Relaxed structures from a DFT study of S substituting for Ni at the coincidence interface of NiAl(110) with Ta-terminated WC-type TaN(0001)

They can include metastable forms and reference structures, such as a clean host or a free molecule. Learned potentials proposed many of the starting structures, and made any amorphous part.

A periodic cell (Al78N60Ni77STa80), relaxed in r2SCAN with the first 66 atoms held:
296
Lattice="-8.5906 8.0993 0 -5.7271 -12.149 0 -0.0582 0.4346 23.472" pbc="T T T"
Ni -6.718 -8.091 0.208
Ni -8.602 -3.862 0.227
Ni -9.191 -7.837 0.317
Ni -6.102 -4.305 0.259
Ni -3.56 -4.176 0.258
Ni -12.082 -3.805 0.308
Ni -11.728 -0.152 0.332
Ni -0.564 -0.095 0.284
Ni -8.913 0.208 0.302
Ni -9.167 4.173 0.252
Ni -5.968 4.305 0.345
Al -4.942 -9.923 0.364
Al -4.818 -6.424 0.356
Al -10.448 -5.653 0.384
Al -2.179 -2.166 0.442
Al -10.343 -2.115 0.378
Al -7.555 -1.764 0.414
Al -1.997 1.885 0.4
Al -10.459 2.085 0.374
Al -7.443 2.376 0.408
Al -7.668 6.096 0.378
Al -4.993 -2.033 0.492
Ni -3.462 -0.178 0.512
Ni -6.156 0.343 0.475
Al -4.598 2.141 0.517
Al -7.687 -6.005 0.758
N -4.347 -6.405 20.047
N -5.057 -9.253 20.054
N -7.192 -7.238 20.104
N -9.377 -5.212 20.108
N -6.496 -4.389 20.088
N -3.619 -3.574 20.053
N -11.529 -3.186 20.069
N -8.662 -2.391 20.101
N -5.774 -1.571 20.094
N -2.891 -0.736 20.09
N -10.801 -0.348 20.075
N -7.946 0.446 20.101
N -5.075 1.257 20.11
N -2.199 2.089 20.079
N -10.095 2.502 20.054
N -7.24 3.281 20.074
N -4.354 4.089 20.077
N -9.35 5.323 20.077
N -6.504 6.116 20.08
N -8.64 8.171 20.066
Ta -6.258 -10.439 21.516
Ta -8.389 -8.433 21.543
Ta -5.473 -7.631 21.539
Ta -10.57 -6.49 21.504
Ta -4.807 -4.744 21.475
Ta -12.706 -4.4 21.525
Ta -6.971 -2.798 21.55
Ta -4.045 -1.955 21.532
Ta -12.017 -1.556 21.528
Ta -1.183 -1.141 21.531
Ta -9.159 -0.771 21.541
Ta -11.3 1.288 21.519
Ta -8.502 2.066 21.524
Ta -5.632 2.887 21.543
Ta -10.563 4.123 21.522
Ta -7.689 4.861 21.549
Ta -7.681 -5.612 21.599
Ta -9.924 -3.611 21.555
Ta -6.274 0.002 21.598
Ta -3.388 0.92 21.597
Ni -3.388 -6.109 2.345
Ni -11.94 -1.974 2.341
Ni -6.311 -10.116 2.409
Al -4.831 -8.122 2.393
Ni -11.895 -5.949 2.378
Al -4.824 -4.06 2.404
Al -13.416 -3.996 2.359
Al -1.977 -4.047 2.367
Al -10.466 -3.928 2.402
Ni -8.98 -1.934 2.429
Al -10.445 0.049 2.371
Al -1.964 -0.018 2.429
Al -7.618 0.124 2.445
Ni -9.026 2.119 2.372
Al -7.613 4.174 2.372
Ni -9.128 6.108 2.379
Al -7.717 -8.081 2.466
Ni -6.179 -6.076 2.534
Al -7.608 -3.977 2.468
Ni -3.472 -2.019 2.505
Ni -6.245 -1.944 2.531
Al -4.82 0.058 2.514
Ni -3.352 2.036 2.527
Ni -6.163 2.133 2.492
Al -4.767 4.14 2.454
Ni -9.154 -5.997 2.57
Al -4.805 -10.077 4.397
Ni -6.247 -8.055 4.445
Ni -11.961 -3.968 4.393
Ni -3.388 -3.986 4.405
Al -10.506 -1.975 4.413
Al -1.941 -1.993 4.438
Ni -11.927 0.033 4.382
Ni -0.506 0.023 4.42
Al -10.515 2.076 4.389
Ni -9.078 4.108 4.362
Ni -6.217 4.092 4.444
Al -7.646 6.129 4.404
Al -7.667 -10.087 4.483
Ni -9.121 -8.043 4.517
Al -4.769 -6.051 4.459
Al -10.559 -6.013 4.518
Al -7.675 -6.037 4.512
Ni -9.092 -4.011 4.474
Ni -6.239 -4.041 4.474
Al -7.669 -1.981 4.511
Al -4.841 -1.981 4.521
Ni -3.387 0.024 4.504
Ni -9.073 0.056 4.453
Ni -6.253 0.067 4.527
Al -7.658 2.093 4.465
Al -4.799 2.073 4.529
Ni -6.228 -10.069 6.448
Al -4.776 -8.054 6.417
Ni -3.356 -5.988 6.436
Al -13.411 -4.007 6.427
Al -4.839 -3.995 6.441
Ni -11.957 -1.997 6.42
Al -10.529 0.035 6.43
Al -1.935 0.05 6.449
Al -10.516 4.094 6.401
Al -7.646 4.083 6.441
Ni -9.077 6.108 6.428
Al -7.668 -8.043 6.502
Ni -11.989 -6.015 6.513
Ni -6.229 -6.046 6.504
Al -10.546 -4.021 6.481
Al -7.685 -4.012 6.522
Ni -9.119 -1.997 6.502
Ni -6.275 -1.971 6.545
Ni -3.371 -1.977 6.48
Al -7.692 0.036 6.537
Al -4.815 0.049 6.536
Ni -6.252 2.041 6.544
Ni -9.108 2.065 6.457
Ni -3.368 2.068 6.526
Al -4.829 4.09 6.545
Ni -9.118 -6.039 6.563
Ni -3.43 -3.994 8.358
Al -13.411 -1.992 8.438
Ni -11.942 -0.041 8.416
Al -10.575 1.987 8.449
Ni -9.068 4.104 8.379
Al -7.637 -9.991 8.506
Ni -6.158 -8.001 8.457
Al -4.763 -6.012 8.483
Ni -12.06 -4.048 8.455
Ni -6.219 -3.971 8.526
Al -10.557 -2.07 8.511
Al -1.94 -1.964 8.458
Al -4.798 -1.917 8.503
Ni -9.187 -0.026 8.534
Ni -3.296 0.109 8.512
Ni -0.573 0.056 8.453
Al -7.742 2.006 8.546
Al -7.703 6.082 8.524
Ni -9.079 -8.02 8.566
Al -10.595 -6.079 8.568
Al -7.647 -5.982 8.562
Ni -9.145 -4.037 8.557
Al -7.703 -1.993 8.578
Ni -6.248 0.057 8.603
Al -4.774 2.085 8.566
Ni -6.3 4.015 8.588
Al -10.528 3.926 10.137
Al -4.621 -8.014 10.435
Ni -12.051 -2.222 10.449
Ni -6.179 -9.8 10.476
Al -7.49 -7.794 10.527
Al -10.768 -4.207 10.508
Al -13.615 -4.036 10.456
Al -4.844 -3.721 10.5
Al -1.902 0.285 10.543
Ni -6.034 -5.888 10.563
Al -7.691 -4.043 10.566
Ni -6.303 -1.785 10.623
Al -10.621 -0.184 10.551
Al -4.669 -0.01 10.552
Al -7.819 0.162 10.584
Ni -6.096 1.916 10.597
Ni -3.246 2.248 10.644
Al -7.728 3.717 10.587
Al -4.784 4.123 10.576
Ni -9.167 -5.977 10.7
Ni -3.529 -5.822 10.679
Ni -9.131 -2.119 10.66
Ni -8.934 5.845 10.698
Ni -6.439 5.972 10.69
Ni -9.601 1.933 10.775
S -2.513 -2.199 11.119
Ta -6.271 -10.524 12.841
Ta -11.976 -1.51 12.833
Ta -10.509 4.113 12.849
Ta -8.489 -8.458 12.909
Ta -5.613 -7.631 12.878
Ta -10.545 -6.405 12.902
Ta -7.671 -5.664 12.881
Ta -4.841 -4.861 12.913
Ta -12.621 -4.379 12.894
Ta -9.759 -3.562 12.894
Ta -6.967 -2.77 12.892
Ta -4.177 -1.993 12.86
Ta -1.203 -1.14 12.944
Ta -9.108 -0.714 12.905
Ta -6.254 0.063 12.894
Ta -3.425 0.884 12.905
Ta -11.237 1.276 12.885
Ta -8.311 2.086 12.888
Ta -5.554 2.904 12.908
Ta -7.637 4.978 12.953
N -5.069 -9.266 14.318
N -4.34 -6.435 14.344
N -9.336 -5.203 14.348
N -6.495 -4.408 14.347
N -3.627 -3.592 14.318
N -11.47 -3.161 14.337
N -2.912 -0.757 14.342
N -10.779 -0.339 14.346
N -10.046 2.486 14.321
N -7.228 -7.245 14.358
N -8.625 -2.357 14.355
N -5.781 -1.567 14.351
N -7.901 0.47 14.365
N -5.059 1.275 14.366
N -2.203 2.075 14.351
N -7.193 3.318 14.38
N -4.354 4.124 14.375
N -9.336 5.329 14.364
N -6.465 6.149 14.375
N -8.617 8.161 14.355
Ta -6.251 -10.469 15.758
Ta -8.403 -8.449 15.781
Ta -5.539 -7.642 15.759
Ta -10.542 -6.412 15.787
Ta -7.684 -5.611 15.778
Ta -4.821 -4.804 15.764
Ta -12.686 -4.384 15.771
Ta -9.825 -3.578 15.773
Ta -6.966 -2.779 15.777
Ta -4.103 -1.969 15.763
Ta -11.977 -1.557 15.751
Ta -1.24 -1.153 15.782
Ta -9.111 -0.746 15.777
Ta -6.25 0.059 15.783
Ta -3.389 0.867 15.782
Ta -11.262 1.275 15.76
Ta -8.395 2.089 15.776
Ta -5.535 2.896 15.79
Ta -10.544 4.109 15.752
Ta -7.679 4.925 15.794
N -5.059 -9.255 17.199
N -7.21 -7.23 17.22
N -4.346 -6.424 17.199
N -9.35 -5.205 17.225
N -6.498 -4.399 17.218
N -3.626 -3.582 17.198
N -11.5 -3.177 17.209
N -8.638 -2.371 17.222
N -5.774 -1.563 17.22
N -2.913 -0.75 17.218
N -10.787 -0.347 17.207
N -7.921 0.46 17.223
N -5.06 1.268 17.232
N -2.197 2.082 17.217
N -10.072 2.492 17.201
N -7.208 3.294 17.227
N -4.345 4.103 17.227
N -9.357 5.324 17.213
N -6.489 6.138 17.222
N -8.636 8.163 17.21
Ta -6.255 -10.464 18.646
Ta -5.541 -7.629 18.647
Ta -4.826 -4.795 18.637
Ta -11.984 -1.559 18.645
Ta -11.27 1.277 18.641
Ta -10.551 4.116 18.64
Ta -8.404 -8.446 18.665
Ta -10.552 -6.426 18.661
Ta -7.689 -5.612 18.681
Ta -12.699 -4.397 18.652
Ta -9.838 -3.59 18.665
Ta -6.976 -2.777 18.668
Ta -4.106 -1.958 18.657
Ta -1.242 -1.149 18.658
Ta -9.123 -0.757 18.663
Ta -6.257 0.051 18.679
Ta -3.393 0.869 18.676
Ta -8.409 2.076 18.657
Ta -5.544 2.881 18.671
Ta -7.69 4.916 18.662

A periodic cell (Al78N60Ni77STa80), relaxed in r2SCAN with the first 66 atoms held:
296
Lattice="-8.5906 8.0993 0 -5.7271 -12.149 0 -0.0582 0.4346 23.472" pbc="T T T"
Ni -6.718 -8.091 0.208
Ni -8.602 -3.862 0.227
Ni -9.191 -7.837 0.317
Ni -6.102 -4.305 0.259
Ni -3.56 -4.176 0.258
Ni -12.082 -3.805 0.308
Ni -11.728 -0.152 0.332
Ni -0.564 -0.095 0.284
Ni -8.913 0.208 0.302
Ni -9.167 4.173 0.252
Ni -5.968 4.305 0.345
Al -4.942 -9.923 0.364
Al -4.818 -6.424 0.356
Al -10.448 -5.653 0.384
Al -2.179 -2.166 0.442
Al -10.343 -2.115 0.378
Al -7.555 -1.764 0.414
Al -1.997 1.885 0.4
Al -10.459 2.085 0.374
Al -7.443 2.376 0.408
Al -7.668 6.096 0.378
Al -4.993 -2.033 0.492
Ni -3.462 -0.178 0.512
Ni -6.156 0.343 0.475
Al -4.598 2.141 0.517
Al -7.687 -6.005 0.758
N -4.347 -6.405 20.047
N -5.057 -9.253 20.054
N -7.192 -7.238 20.104
N -9.377 -5.212 20.108
N -6.496 -4.389 20.088
N -3.619 -3.574 20.053
N -11.529 -3.186 20.069
N -8.662 -2.391 20.101
N -5.774 -1.571 20.094
N -2.891 -0.736 20.09
N -10.801 -0.348 20.075
N -7.946 0.446 20.101
N -5.075 1.257 20.11
N -2.199 2.089 20.079
N -10.095 2.502 20.054
N -7.24 3.281 20.074
N -4.354 4.089 20.077
N -9.35 5.323 20.077
N -6.504 6.116 20.08
N -8.64 8.171 20.066
Ta -6.258 -10.439 21.516
Ta -8.389 -8.433 21.543
Ta -5.473 -7.631 21.539
Ta -10.57 -6.49 21.504
Ta -4.807 -4.744 21.475
Ta -12.706 -4.4 21.525
Ta -6.971 -2.798 21.55
Ta -4.045 -1.955 21.532
Ta -12.017 -1.556 21.528
Ta -1.183 -1.141 21.531
Ta -9.159 -0.771 21.541
Ta -11.3 1.288 21.519
Ta -8.502 2.066 21.524
Ta -5.632 2.887 21.543
Ta -10.563 4.123 21.522
Ta -7.689 4.861 21.549
Ta -7.681 -5.612 21.599
Ta -9.924 -3.611 21.555
Ta -6.274 0.002 21.598
Ta -3.388 0.92 21.597
Ni -3.378 -6.1 2.345
Ni -11.932 -1.969 2.336
Ni -6.304 -10.109 2.401
Al -4.818 -8.113 2.39
Ni -11.887 -5.938 2.373
Al -13.41 -3.987 2.352
Al -4.805 -4.047 2.408
Al -1.965 -4.037 2.372
Al -10.447 -3.919 2.396
Ni -8.965 -1.923 2.427
Al -1.956 -0.008 2.422
Al -10.436 0.057 2.37
Al -7.605 0.135 2.446
Ni -9.017 2.129 2.368
Al -7.606 4.183 2.374
Ni -9.124 6.121 2.374
Al -7.701 -8.064 2.473
Ni -6.163 -6.066 2.534
Al -7.584 -3.962 2.463
Ni -3.455 -2.004 2.507
Ni -6.223 -1.927 2.539
Al -4.804 0.074 2.512
Ni -6.15 2.144 2.489
Ni -3.334 2.055 2.517
Al -4.755 4.156 2.452
Ni -9.134 -5.984 2.578
Al -4.788 -10.053 4.385
Ni -3.359 -3.96 4.419
Ni -11.947 -3.95 4.369
Al -10.489 -1.953 4.403
Al -1.914 -1.97 4.443
Ni -11.913 0.053 4.381
Ni -9.054 0.074 4.444
Ni -0.495 0.053 4.404
Al -10.494 2.095 4.388
Ni -9.061 4.122 4.374
Ni -6.199 4.114 4.437
Al -7.635 6.149 4.399
Al -7.651 -10.055 4.475
Ni -9.102 -8 4.526
Ni -6.22 -8.027 4.451
Al -10.548 -5.987 4.509
Al -7.644 -6.006 4.513
Al -4.746 -6.02 4.458
Ni -9.065 -3.985 4.466
Ni -6.206 -4.01 4.478
Al -7.643 -1.956 4.513
Al -4.804 -1.953 4.525
Ni -6.219 0.091 4.528
Ni -3.36 0.051 4.5
Al -7.638 2.112 4.464
Al -4.772 2.101 4.519
Ni -6.21 -10.017 6.421
Al -4.754 -8.007 6.425
Ni -3.328 -5.958 6.426
Al -13.382 -3.961 6.394
Al -10.531 -3.986 6.449
Ni -11.936 -1.949 6.406
Al -10.509 0.075 6.42
Al -1.907 0.086 6.449
Al -10.473 4.134 6.415
Al -7.609 4.113 6.434
Ni -9.038 6.148 6.444
Al -7.637 -8.005 6.506
Ni -11.97 -5.973 6.51
Ni -9.101 -6.01 6.546
Ni -6.187 -5.992 6.516
Al -7.643 -3.978 6.51
Al -4.799 -3.95 6.462
Ni -9.104 -1.975 6.502
Ni -6.223 -1.927 6.537
Ni -3.323 -1.947 6.494
Al -7.657 0.07 6.518
Ni -9.085 2.087 6.471
Ni -6.197 2.07 6.532
Ni -3.339 2.114 6.509
Al -4.802 4.123 6.543
Al -4.772 0.076 6.552
Ni -12.028 -3.973 8.418
Ni -3.365 -3.925 8.371
Al -13.396 -1.911 8.409
Ni -11.906 0.061 8.421
Ni -0.483 0.127 8.396
Ni -8.993 4.111 8.388
Al -7.605 -9.967 8.509
Ni -6.137 -7.936 8.482
Al -7.621 -5.96 8.534
Al -4.727 -5.94 8.481
Ni -9.124 -4.049 8.474
Al -10.542 -2.009 8.494
Al -7.7 -1.949 8.518
Al -4.731 -1.886 8.544
Al -1.835 -1.908 8.481
Ni -9.157 0.088 8.492
Ni -3.245 0.109 8.521
Al -10.539 2.101 8.459
Al -7.668 2.06 8.503
Al -7.655 6.116 8.533
Ni -9.05 -7.984 8.569
Al -10.578 -6.039 8.565
Ni -6.197 -3.903 8.567
Ni -6.253 0.06 8.622
Al -4.717 2.087 8.568
Ni -6.239 4.048 8.589
Al -10.489 4.143 10.187
Al -13.607 -4.025 10.446
Ni -12.104 -2.153 10.416
Ni -6.158 -9.75 10.482
Al -4.574 -7.967 10.47
Al -10.847 -4.153 10.507
Al -7.531 -4.189 10.539
Al -4.665 -3.65 10.538
Al -10.582 -0.138 10.518
Al -1.852 0.274 10.536
Al -7.487 -7.711 10.552
Ni -5.883 -5.904 10.6
Ni -3.408 -5.794 10.577
Ni -6.332 -1.791 10.597
Al -4.637 -0.079 10.568
Al -7.769 0.354 10.562
Ni -5.951 1.921 10.625
Al -7.674 3.713 10.592
Al -4.729 4.144 10.582
Ni -9.254 -5.853 10.7
Ni -2.904 -1.839 10.701
Ni -9.575 2.029 10.738
Ni -3.181 2.266 10.662
Ni -8.96 5.869 10.701
Ni -6.429 5.957 10.712
S -8.611 -2.188 11.222
Ta -6.288 -10.528 12.825
Ta -12 -1.511 12.832
Ta -10.556 4.103 12.821
Ta -8.499 -8.462 12.914
Ta -5.653 -7.648 12.889
Ta -10.558 -6.406 12.908
Ta -7.684 -5.675 12.889
Ta -4.855 -4.879 12.911
Ta -12.639 -4.388 12.886
Ta -9.785 -3.58 12.92
Ta -4.191 -2.001 12.868
Ta -1.247 -1.185 12.879
Ta -6.261 0.064 12.905
Ta -3.429 0.851 12.888
Ta -11.259 1.286 12.862
Ta -8.325 2.097 12.89
Ta -5.567 2.92 12.91
Ta -6.947 -2.792 12.951
Ta -9.118 -0.667 12.965
Ta -7.672 4.971 12.953
N -5.08 -9.272 14.317
N -4.356 -6.44 14.345
N -3.648 -3.595 14.316
N -11.485 -3.164 14.337
N -2.933 -0.771 14.328
N -10.802 -0.34 14.35
N -2.223 2.065 14.334
N -10.059 2.483 14.317
N -9.361 5.328 14.338
N -8.642 8.147 14.327
N -7.239 -7.251 14.368
N -9.351 -5.206 14.358
N -6.505 -4.421 14.367
N -8.632 -2.358 14.378
N -5.789 -1.57 14.377
N -7.915 0.472 14.389
N -5.071 1.271 14.354
N -7.21 3.317 14.385
N -4.366 4.12 14.38
N -6.484 6.145 14.369
Ta -6.262 -10.478 15.748
Ta -10.557 4.107 15.74
Ta -8.414 -8.455 15.782
Ta -5.549 -7.648 15.763
Ta -10.555 -6.415 15.79
Ta -7.696 -5.616 15.785
Ta -4.829 -4.809 15.768
Ta -12.701 -4.388 15.765
Ta -9.838 -3.58 15.784
Ta -6.976 -2.781 15.801
Ta -4.113 -1.973 15.766
Ta -11.989 -1.561 15.751
Ta -1.254 -1.157 15.759
Ta -9.123 -0.747 15.799
Ta -6.26 0.057 15.791
Ta -3.4 0.86 15.772
Ta -11.272 1.274 15.758
Ta -8.409 2.091 15.782
Ta -5.547 2.894 15.79
Ta -7.694 4.924 15.789
N -5.068 -9.26 17.197
N -7.218 -7.234 17.222
N -4.352 -6.427 17.2
N -9.359 -5.208 17.229
N -6.505 -4.404 17.226
N -3.631 -3.585 17.2
N -11.51 -3.18 17.211
N -8.647 -2.375 17.232
N -5.781 -1.563 17.229
N -2.919 -0.751 17.213
N -10.798 -0.347 17.211
N -7.928 0.461 17.231
N -5.066 1.266 17.23
N -2.204 2.076 17.212
N -10.081 2.491 17.2
N -7.215 3.294 17.227
N -4.353 4.1 17.227
N -9.367 5.324 17.206
N -6.499 6.135 17.22
N -8.646 8.159 17.2
Ta -6.26 -10.467 18.642
Ta -5.545 -7.632 18.648
Ta -4.829 -4.797 18.638
Ta -12.705 -4.398 18.649
Ta -11.99 -1.56 18.646
Ta -11.274 1.277 18.642
Ta -10.555 4.115 18.637
Ta -8.408 -8.449 18.664
Ta -10.557 -6.428 18.662
Ta -7.693 -5.615 18.685
Ta -9.843 -3.592 18.669
Ta -6.98 -2.779 18.675
Ta -4.109 -1.958 18.657
Ta -1.247 -1.15 18.652
Ta -9.128 -0.758 18.669
Ta -6.26 0.052 18.683
Ta -3.396 0.868 18.673
Ta -8.414 2.077 18.659
Ta -5.548 2.88 18.671
Ta -7.696 4.916 18.66

A periodic cell (Al78N60Ni77STa80), relaxed in r2SCAN with the first 66 atoms held:
296
Lattice="-8.5906 8.0993 0 -5.7271 -12.149 0 -0.0582 0.4346 23.472" pbc="T T T"
Ni -6.718 -8.091 0.208
Ni -8.602 -3.862 0.227
Ni -9.191 -7.837 0.317
Ni -6.102 -4.305 0.259
Ni -3.56 -4.176 0.258
Ni -12.082 -3.805 0.308
Ni -11.728 -0.152 0.332
Ni -0.564 -0.095 0.284
Ni -8.913 0.208 0.302
Ni -9.167 4.173 0.252
Ni -5.968 4.305 0.345
Al -4.942 -9.923 0.364
Al -4.818 -6.424 0.356
Al -10.448 -5.653 0.384
Al -2.179 -2.166 0.442
Al -10.343 -2.115 0.378
Al -7.555 -1.764 0.414
Al -1.997 1.885 0.4
Al -10.459 2.085 0.374
Al -7.443 2.376 0.408
Al -7.668 6.096 0.378
Al -4.993 -2.033 0.492
Ni -3.462 -0.178 0.512
Ni -6.156 0.343 0.475
Al -4.598 2.141 0.517
Al -7.687 -6.005 0.758
N -4.347 -6.405 20.047
N -5.057 -9.253 20.054
N -7.192 -7.238 20.104
N -9.377 -5.212 20.108
N -6.496 -4.389 20.088
N -3.619 -3.574 20.053
N -11.529 -3.186 20.069
N -8.662 -2.391 20.101
N -5.774 -1.571 20.094
N -2.891 -0.736 20.09
N -10.801 -0.348 20.075
N -7.946 0.446 20.101
N -5.075 1.257 20.11
N -2.199 2.089 20.079
N -10.095 2.502 20.054
N -7.24 3.281 20.074
N -4.354 4.089 20.077
N -9.35 5.323 20.077
N -6.504 6.116 20.08
N -8.64 8.171 20.066
Ta -6.258 -10.439 21.516
Ta -8.389 -8.433 21.543
Ta -5.473 -7.631 21.539
Ta -10.57 -6.49 21.504
Ta -4.807 -4.744 21.475
Ta -12.706 -4.4 21.525
Ta -6.971 -2.798 21.55
Ta -4.045 -1.955 21.532
Ta -12.017 -1.556 21.528
Ta -1.183 -1.141 21.531
Ta -9.159 -0.771 21.541
Ta -11.3 1.288 21.519
Ta -8.502 2.066 21.524
Ta -5.632 2.887 21.543
Ta -10.563 4.123 21.522
Ta -7.689 4.861 21.549
Ta -7.681 -5.612 21.599
Ta -9.924 -3.611 21.555
Ta -6.274 0.002 21.598
Ta -3.388 0.92 21.597
Ni -3.377 -6.114 2.343
Al -13.406 -3.998 2.349
Ni -11.923 -1.975 2.33
Ni -6.304 -10.122 2.399
Al -4.816 -8.125 2.387
Ni -11.885 -5.947 2.372
Al -4.812 -4.064 2.41
Al -1.973 -4.047 2.371
Al -10.443 -3.93 2.397
Ni -8.965 -1.934 2.421
Al -10.433 0.046 2.369
Al -1.96 -0.022 2.424
Al -7.61 0.122 2.446
Ni -9.021 2.116 2.372
Al -4.763 4.14 2.448
Al -7.609 4.174 2.37
Ni -9.125 6.107 2.377
Al -7.706 -8.083 2.464
Ni -6.166 -6.087 2.531
Al -7.594 -3.98 2.47
Ni -3.467 -2.02 2.508
Ni -6.234 -1.947 2.538
Al -4.817 0.056 2.513
Ni -3.346 2.034 2.519
Ni -6.162 2.135 2.489
Ni -9.14 -6.003 2.572
Ni -6.221 -8.058 4.441
Ni -11.938 -3.974 4.365
Ni -3.372 -3.98 4.427
Al -13.365 -1.98 4.366
Al -10.478 -1.98 4.399
Al -1.922 -1.992 4.442
Ni -11.905 0.03 4.379
Ni -0.488 0.028 4.397
Al -10.502 2.077 4.394
Ni -9.07 4.102 4.36
Ni -6.209 4.09 4.439
Al -7.636 6.125 4.396
Al -7.658 -10.088 4.467
Ni -9.114 -8.049 4.502
Al -10.55 -6.018 4.507
Al -7.651 -6.042 4.508
Al -4.752 -6.048 4.459
Ni -9.066 -4.032 4.484
Ni -6.221 -4.04 4.482
Al -7.655 -1.988 4.516
Al -4.826 -1.983 4.532
Ni -3.379 0.027 4.495
Ni -9.058 0.058 4.453
Ni -6.244 0.058 4.53
Al -7.648 2.089 4.468
Al -4.799 2.068 4.517
Ni -6.183 -10.062 6.376
Al -4.754 -8.048 6.419
Ni -3.343 -5.999 6.435
Al -13.366 -4.006 6.386
Ni -11.916 -1.993 6.386
Al -10.513 0.042 6.434
Al -1.903 0.045 6.421
Al -10.494 4.098 6.418
Al -7.628 4.074 6.436
Ni -9.036 6.118 6.447
Al -7.644 -8.047 6.474
Ni -11.973 -6.028 6.501
Ni -9.103 -6.043 6.543
Ni -6.207 -6.046 6.512
Al -10.524 -4.027 6.462
Al -7.662 -4.014 6.536
Al -4.819 -3.993 6.463
Ni -9.107 -2.005 6.502
Ni -3.34 -1.969 6.5
Al -7.683 0.03 6.539
Al -4.804 0.032 6.534
Ni -9.091 2.067 6.467
Ni -3.375 2.073 6.492
Al -4.816 4.081 6.529
Ni -6.265 -1.972 6.568
Ni -6.229 2.028 6.556
Al -7.63 -10.039 8.405
Ni -12.013 -4.067 8.425
Ni -3.411 -3.984 8.383
Al -13.325 -1.983 8.363
Al -1.843 -1.996 8.449
Ni -11.927 0.021 8.435
Ni -0.483 0.103 8.387
Ni -9.019 4.038 8.39
Ni -9.048 -8.003 8.506
Ni -6.176 -8.04 8.468
Al -7.631 -5.974 8.546
Al -4.764 -6.013 8.497
Al -10.545 -2.056 8.499
Al -4.765 -1.943 8.535
Ni -9.188 -0.012 8.529
Ni -3.264 0.003 8.456
Al -10.561 2.037 8.465
Al -7.666 6.044 8.526
Al -10.578 -6.105 8.559
Ni -9.154 -4.046 8.556
Ni -6.187 -3.964 8.572
Al -7.713 -2.003 8.584
Ni -6.245 0.024 8.604
Al -7.709 1.981 8.559
Al -4.72 2.021 8.582
Ni -6.253 3.972 8.577
Al -10.531 4.07 10.187
Ni -6.07 -9.976 10.291
Al -13.552 -4.109 10.426
Al -1.819 0.03 10.409
Al -4.624 -8.045 10.469
Al -7.375 -7.684 10.548
Al -10.752 -4.269 10.514
Ni -12 -2.254 10.454
Al -4.682 -0.148 10.547
Al -4.77 4.044 10.55
Ni -5.961 -5.794 10.62
Ni -3.475 -5.838 10.622
Al -7.711 -4.054 10.571
Al -4.74 -3.645 10.566
Ni -6.404 -1.812 10.638
Al -10.612 -0.151 10.553
Al -7.841 0.162 10.585
Ni -6.044 1.848 10.626
Al -7.695 3.699 10.596
Ni -9.155 -6.066 10.663
Ni -9.189 -2.134 10.669
Ni -2.957 -1.933 10.669
Ni -9.581 1.996 10.739
Ni -9.01 5.815 10.688
Ni -6.461 5.921 10.7
S -2.312 2.216 11.243
Ta -11.982 -1.505 12.835
Ta -10.552 4.119 12.821
Ta -6.225 -10.503 12.861
Ta -5.588 -7.615 12.917
Ta -10.555 -6.408 12.883
Ta -7.675 -5.662 12.889
Ta -4.84 -4.862 12.934
Ta -12.617 -4.388 12.888
Ta -9.774 -3.562 12.899
Ta -6.981 -2.781 12.903
Ta -4.187 -2.001 12.87
Ta -1.23 -1.179 12.877
Ta -9.115 -0.722 12.912
Ta -6.271 0.07 12.891
Ta -3.419 0.84 12.897
Ta -11.245 1.282 12.88
Ta -8.336 2.087 12.886
Ta -5.598 2.916 12.924
Ta -7.676 4.976 12.948
Ta -8.482 -8.396 12.977
N -5.062 -9.263 14.343
N -3.648 -3.584 14.323
N -11.474 -3.161 14.338
N -2.932 -0.757 14.328
N -10.782 -0.338 14.348
N -10.055 2.485 14.321
N -9.359 5.334 14.337
N -8.633 8.155 14.334
N -7.233 -7.237 14.386
N -4.344 -6.434 14.364
N -9.347 -5.201 14.351
N -6.503 -4.408 14.358
N -8.636 -2.358 14.363
N -5.798 -1.566 14.354
N -7.911 0.465 14.367
N -5.069 1.278 14.357
N -2.204 2.078 14.352
N -7.211 3.318 14.38
N -4.374 4.125 14.391
N -6.476 6.148 14.364
Ta -10.554 4.112 15.742
Ta -6.256 -10.473 15.764
Ta -8.413 -8.448 15.804
Ta -5.544 -7.643 15.777
Ta -10.553 -6.41 15.786
Ta -7.694 -5.609 15.788
Ta -4.827 -4.802 15.774
Ta -12.697 -4.383 15.765
Ta -9.833 -3.579 15.776
Ta -6.974 -2.777 15.783
Ta -4.113 -1.965 15.764
Ta -11.981 -1.558 15.757
Ta -1.252 -1.15 15.759
Ta -9.118 -0.746 15.781
Ta -6.257 0.059 15.783
Ta -3.398 0.868 15.778
Ta -11.265 1.276 15.763
Ta -8.405 2.09 15.775
Ta -5.545 2.896 15.793
Ta -7.692 4.927 15.787
N -5.063 -9.257 17.207
N -7.214 -7.228 17.231
N -4.349 -6.423 17.206
N -9.357 -5.205 17.228
N -6.503 -4.398 17.223
N -3.629 -3.58 17.2
N -11.506 -3.178 17.211
N -8.644 -2.371 17.226
N -5.78 -1.562 17.223
N -2.917 -0.748 17.213
N -10.791 -0.346 17.21
N -7.926 0.461 17.224
N -5.064 1.268 17.231
N -2.203 2.078 17.22
N -10.077 2.494 17.2
N -7.215 3.296 17.225
N -4.355 4.104 17.232
N -9.365 5.327 17.204
N -6.498 6.137 17.218
N -8.643 8.16 17.204
Ta -6.258 -10.466 18.647
Ta -4.828 -4.794 18.64
Ta -12.703 -4.397 18.649
Ta -11.987 -1.559 18.647
Ta -11.272 1.278 18.643
Ta -10.554 4.117 18.637
Ta -8.407 -8.446 18.67
Ta -5.543 -7.629 18.653
Ta -10.557 -6.426 18.662
Ta -7.692 -5.612 18.686
Ta -9.841 -3.59 18.667
Ta -6.979 -2.776 18.67
Ta -4.108 -1.957 18.657
Ta -1.245 -1.149 18.653
Ta -9.125 -0.757 18.665
Ta -6.26 0.052 18.68
Ta -3.396 0.869 18.675
Ta -8.412 2.078 18.657
Ta -5.548 2.881 18.672
Ta -7.695 4.917 18.659
